Relaxed structures from a DFT study of SiHCH3 adsorbed on Si-terminated CoSi2(111)

They can include metastable forms and reference structures, such as a clean host or a free molecule. Learned potentials proposed many of the starting structures, and made any amorphous part.

A slab (CCo36H4Si73), relaxed in rev-vdW-DF2 with the first 54 atoms held:
114
Lattice="11.3475 0 0 -5.6737 9.8272 0 0 0 27.5" pbc="T T F"
Si 0 2.184 6
Si 3.783 2.184 6
Si 7.565 2.184 6
Si -1.891 5.46 6
Si 1.891 5.46 6
Si 5.674 5.46 6
Si -3.782 8.735 6
Si 0 8.735 6
Si 3.783 8.735 6
Co 1.891 1.092 6.772
Co 5.674 1.092 6.772
Co 9.456 1.092 6.772
Co 0 4.368 6.772
Co 3.783 4.368 6.772
Co 7.565 4.368 6.772
Co -1.891 7.643 6.772
Co 1.891 7.643 6.772
Co 5.674 7.643 6.772
Si 0 0 7.544
Si 3.783 0 7.544
Si 7.565 0 7.544
Si -1.891 3.276 7.544
Si 1.891 3.276 7.544
Si 5.674 3.276 7.544
Si -3.783 6.552 7.544
Si 0 6.552 7.544
Si 3.783 6.552 7.544
Si 1.891 1.092 9.088
Si 5.674 1.092 9.088
Si 9.456 1.092 9.088
Si 0 4.368 9.088
Si 3.783 4.368 9.088
Si 7.565 4.368 9.088
Si -1.891 7.643 9.088
Si 1.891 7.643 9.088
Si 5.674 7.643 9.088
Co 0 0 9.861
Co 3.783 0 9.861
Co 7.565 0 9.861
Co -1.891 3.276 9.861
Co 1.891 3.276 9.861
Co 5.674 3.276 9.861
Co -3.783 6.552 9.861
Co 0 6.552 9.861
Co 3.783 6.552 9.861
Si 0 2.184 10.633
Si 3.783 2.184 10.633
Si 7.565 2.184 10.633
Si -1.891 5.46 10.633
Si 1.891 5.46 10.633
Si 5.674 5.46 10.633
Si -3.782 8.735 10.633
Si 0 8.735 10.633
Si 3.783 8.735 10.633
Si -1.866 3.263 12.181
Si 1.918 3.26 12.19
Si 5.705 3.261 12.19
Si -3.753 6.534 12.193
Si 0.023 6.531 12.195
Si 3.817 6.533 12.193
Si -5.646 9.816 12.188
Si -1.865 9.813 12.186
Si 1.919 9.817 12.194
Co 0.023 2.174 12.944
Co 3.81 2.172 12.939
Co 7.592 2.176 12.949
Co 1.921 5.445 12.933
Co 5.704 5.441 12.94
Co -3.758 8.724 12.938
Co 0.022 8.721 12.935
Co 3.811 8.72 12.934
Co -1.87 5.44 12.951
Si 1.914 1.081 13.703
Si 5.696 1.081 13.708
Si 9.478 1.079 13.703
Si 0.023 4.357 13.713
Si 3.805 4.356 13.718
Si 7.586 4.358 13.742
Si -1.872 7.628 13.713
Si 1.91 7.632 13.706
Si 5.696 7.629 13.71
Si 0.038 2.167 15.248
Si 3.788 2.172 15.246
Si 1.913 5.447 15.245
Si 5.688 5.444 15.249
Si -3.766 8.734 15.246
Si 0.014 8.729 15.249
Si 3.802 8.725 15.246
Si 7.589 2.193 15.26
Si -1.889 5.428 15.269
Co 1.91 1.082 16.014
Co 5.691 1.097 16.009
Co 9.473 1.09 16.001
Co 0.02 4.362 16.015
Co 3.803 4.362 16.03
Co -1.874 7.627 16.017
Co 1.908 7.631 16.009
Co 5.682 7.627 16.017
Co 7.547 4.376 16.114
Si -1.799 3.249 16.745
Si 1.905 3.275 16.687
Si 5.642 3.264 16.719
Si -3.777 6.593 16.657
Si 0.02 6.553 16.677
Si 3.781 6.552 16.695
Si -5.663 9.813 16.681
Si -1.874 9.815 16.688
Si 1.898 9.807 16.651
Si 7.802 3.758 18.302
H 7.422 2.409 18.838
H -2.652 5.779 19.458
C 8.008 4.964 19.726
H 7.034 5.414 19.978
H 8.39 4.446 20.618

A slab (CCo36H4Si73), relaxed in rev-vdW-DF2 with the first 54 atoms held:
114
Lattice="11.3475 0 0 -5.6737 9.8272 0 0 0 27.5" pbc="T T F"
Si 0 2.184 6
Si 3.783 2.184 6
Si 7.565 2.184 6
Si -1.891 5.46 6
Si 1.891 5.46 6
Si 5.674 5.46 6
Si -3.782 8.735 6
Si 0 8.735 6
Si 3.783 8.735 6
Co 1.891 1.092 6.772
Co 5.674 1.092 6.772
Co 9.456 1.092 6.772
Co 0 4.368 6.772
Co 3.783 4.368 6.772
Co 7.565 4.368 6.772
Co -1.891 7.643 6.772
Co 1.891 7.643 6.772
Co 5.674 7.643 6.772
Si 0 0 7.544
Si 3.783 0 7.544
Si 7.565 0 7.544
Si -1.891 3.276 7.544
Si 1.891 3.276 7.544
Si 5.674 3.276 7.544
Si -3.783 6.552 7.544
Si 0 6.552 7.544
Si 3.783 6.552 7.544
Si 1.891 1.092 9.088
Si 5.674 1.092 9.088
Si 9.456 1.092 9.088
Si 0 4.368 9.088
Si 3.783 4.368 9.088
Si 7.565 4.368 9.088
Si -1.891 7.643 9.088
Si 1.891 7.643 9.088
Si 5.674 7.643 9.088
Co 0 0 9.861
Co 3.783 0 9.861
Co 7.565 0 9.861
Co -1.891 3.276 9.861
Co 1.891 3.276 9.861
Co 5.674 3.276 9.861
Co -3.783 6.552 9.861
Co 0 6.552 9.861
Co 3.783 6.552 9.861
Si 0 2.184 10.633
Si 3.783 2.184 10.633
Si 7.565 2.184 10.633
Si -1.891 5.46 10.633
Si 1.891 5.46 10.633
Si 5.674 5.46 10.633
Si -3.782 8.735 10.633
Si 0 8.735 10.633
Si 3.783 8.735 10.633
Si -1.863 3.256 12.19
Si 1.914 3.257 12.194
Si 5.707 3.256 12.193
Si -3.755 6.536 12.19
Si 0.026 6.536 12.186
Si 3.811 6.542 12.195
Si -5.65 9.812 12.181
Si -1.867 9.809 12.188
Si 1.921 9.811 12.193
Co 0.02 2.165 12.949
Co 3.81 2.167 12.934
Co 7.596 2.167 12.94
Co -1.867 5.442 12.939
Co 1.914 5.448 12.935
Co 5.701 5.441 12.933
Co -3.762 8.721 12.944
Co 0.022 8.72 12.938
Co 3.81 8.726 12.951
Si 1.913 1.08 13.704
Si 5.697 1.08 13.71
Si 9.475 1.079 13.742
Si 0.02 4.354 13.708
Si 3.802 4.357 13.706
Si 7.586 4.354 13.718
Si -1.87 7.629 13.703
Si 1.914 7.634 13.712
Si 5.694 7.629 13.713
Si 3.801 2.172 15.246
Si 7.585 2.179 15.249
Si 5.695 5.447 15.245
Si -1.879 5.461 15.246
Si 1.904 5.451 15.249
Si -3.749 8.711 15.248
Si 0.01 8.721 15.246
Si 0.004 2.159 15.26
Si 3.811 8.749 15.269
Co 1.901 1.078 16.002
Co 5.692 1.093 16.017
Co 0.004 4.35 16.009
Co 3.801 4.36 16.009
Co 7.58 4.353 16.03
Co -1.873 7.633 16.014
Co 1.914 7.637 16.017
Co 5.688 7.63 16.015
Co 9.44 1.103 16.114
Si -1.897 3.309 16.719
Si 1.912 3.28 16.651
Si 5.673 3.277 16.695
Si -3.775 6.54 16.687
Si 0.019 6.542 16.688
Si 3.791 6.534 16.677
Si -5.605 9.761 16.745
Si -1.873 9.825 16.682
Si 1.857 9.802 16.657
Si 10.104 1.196 18.301
H -0.262 2.198 18.833
H 3.127 9.242 19.459
C 9.163 0.418 19.727
H 8.287 1.038 19.979
H 9.803 0.346 20.618

A slab (CCo36H4Si73), relaxed in rev-vdW-DF2 with the first 54 atoms held:
114
Lattice="11.3475 0 0 -5.6737 9.8272 0 0 0 27.5" pbc="T T F"
Si 0 2.184 6
Si 3.783 2.184 6
Si 7.565 2.184 6
Si -1.891 5.46 6
Si 1.891 5.46 6
Si 5.674 5.46 6
Si -3.782 8.735 6
Si 0 8.735 6
Si 3.783 8.735 6
Co 1.891 1.092 6.772
Co 5.674 1.092 6.772
Co 9.456 1.092 6.772
Co 0 4.368 6.772
Co 3.783 4.368 6.772
Co 7.565 4.368 6.772
Co -1.891 7.643 6.772
Co 1.891 7.643 6.772
Co 5.674 7.643 6.772
Si 0 0 7.544
Si 3.783 0 7.544
Si 7.565 0 7.544
Si -1.891 3.276 7.544
Si 1.891 3.276 7.544
Si 5.674 3.276 7.544
Si -3.783 6.552 7.544
Si 0 6.552 7.544
Si 3.783 6.552 7.544
Si 1.891 1.092 9.088
Si 5.674 1.092 9.088
Si 9.456 1.092 9.088
Si 0 4.368 9.088
Si 3.783 4.368 9.088
Si 7.565 4.368 9.088
Si -1.891 7.643 9.088
Si 1.891 7.643 9.088
Si 5.674 7.643 9.088
Co 0 0 9.861
Co 3.783 0 9.861
Co 7.565 0 9.861
Co -1.891 3.276 9.861
Co 1.891 3.276 9.861
Co 5.674 3.276 9.861
Co -3.783 6.552 9.861
Co 0 6.552 9.861
Co 3.783 6.552 9.861
Si 0 2.184 10.633
Si 3.783 2.184 10.633
Si 7.565 2.184 10.633
Si -1.891 5.46 10.633
Si 1.891 5.46 10.633
Si 5.674 5.46 10.633
Si -3.782 8.735 10.633
Si 0 8.735 10.633
Si 3.783 8.735 10.633
Si -1.855 3.256 12.195
Si 1.919 3.257 12.19
Si 5.699 3.255 12.192
Si -3.752 6.542 12.195
Si 0.035 6.535 12.187
Si 3.813 6.535 12.189
Si -5.642 9.813 12.182
Si -1.863 9.81 12.193
Si 1.925 9.807 12.187
Co 3.803 2.167 12.939
Co 7.592 2.166 12.933
Co -1.858 5.447 12.934
Co 1.922 5.443 12.941
Co 5.701 5.44 12.932
Co 0.03 8.72 12.936
Co 3.814 8.719 12.945
Co 0.032 2.165 12.951
Co -3.759 8.728 12.95
Si 1.915 1.079 13.742
Si 5.694 1.08 13.708
Si 9.477 1.078 13.705
Si 0.024 4.354 13.71
Si 3.805 4.354 13.719
Si 7.59 4.356 13.704
Si -1.871 7.633 13.709
Si 1.912 7.63 13.706
Si 5.697 7.628 13.712
Si 3.803 2.179 15.248
Si 7.588 2.171 15.246
Si 5.694 5.447 15.244
Si -1.86 5.451 15.248
Si 1.92 5.461 15.248
Si 0.032 8.721 15.245
Si 3.788 8.71 15.249
Si 0.035 2.16 15.261
Si -3.772 8.748 15.269
Co 5.693 1.093 16.013
Co 9.483 1.077 16.002
Co 0.033 4.35 16.013
Co 3.806 4.354 16.031
Co 7.586 4.359 16.005
Co -1.877 7.635 16.013
Co 1.909 7.633 16.017
Co 5.696 7.629 16.015
Co 1.943 1.105 16.111
Si -1.884 3.28 16.657
Si 1.93 3.309 16.72
Si 5.703 3.277 16.69
Si -3.764 6.532 16.674
Si 0.009 6.543 16.692
Si 3.801 6.54 16.687
Si -1.828 9.802 16.652
Si 1.9 9.824 16.683
Si 5.635 9.759 16.747
Si 1.278 1.194 18.299
H 0.298 2.195 18.834
H -3.098 9.233 19.457
C 2.219 0.411 19.724
H 3.097 1.026 19.976
H 1.577 0.343 20.614
